Relaxed point defects in BeZn3Al8O16 (I-42d)

Each is one defect in a periodic cell, named by the atoms that it adds and removes. Nearby atoms may have rearranged, and its site needn't be the most stable one. Unless it was free, the lattice is the bulk crystal's, which may come from another functional.

One interstitial H atom (Al16Be2HO32Zn6, net moment 1 μB), relaxed in r2SCAN with the lattice free:
57
Lattice="-8.0093 0.0048 -0.0047 4.007 4.0064 8 -0.0001 16.0255 16.0001" pbc="T T T"
O -4.873 0.861 0.9
Al -2.949 0.979 0.996
O -0.987 1.033 1.044
Zn -6 2.002 2.01
Al -2.952 3.019 3.021
O -0.987 2.961 2.977
O -4.876 3.115 3.15
Be 0.003 4.001 4.007
O -3.107 3.106 4.893
Al -5.007 3.051 5.026
Al -2.985 4.965 5.007
O -1.035 4.998 5.031
O 1.049 3.002 5.052
O -1.117 6.837 6.842
O -2.953 5.008 6.967
Al -1.004 4.961 6.991
Al -3.015 6.972 7.002
O 0.893 4.91 7.125
O -3.119 7.128 8.881
O -4.9 8.903 8.882
Al -4.952 7 9.005
H -0.945 7.008 9.008
O 1.216 6.883 9.129
Zn -6.003 10.015 10.002
O -1.163 10.899 10.895
Al -1.034 9.001 11.022
O -2.996 9.053 10.967
Al -3.037 11.005 10.997
O 0.88 8.897 11.105
O -4.897 11.136 11.115
Zn 0.001 12.02 12.009
O -0.874 8.919 12.894
O -3.107 11.146 12.893
O -4.885 12.895 12.894
Al -4.983 10.978 12.976
O 1.126 10.847 13.111
Zn -1.997 10.026 14
Zn -5.993 14.018 14
O -2.878 13.182 14.889
Al -0.974 13.056 15.014
O -0.881 11.146 15.1
O 0.902 12.892 15.107
O -4.88 15.121 15.118
Zn -3.986 12.031 15.987
Be 0.009 16.023 16.014
O -3.116 15.133 16.899
Al 0.965 13.039 17.007
Al -5.035 15.041 16.995
O 1.002 14.987 17.043
O 2.84 13.177 17.128
O -2.829 17.148 18.887
Al -0.949 17.041 18.999
O 0.915 16.915 19.121
Al 0.995 17.066 20.995
O 2.89 17.192 21.132
O 2.971 19.027 22.973
Al 1.021 19.072 23.002
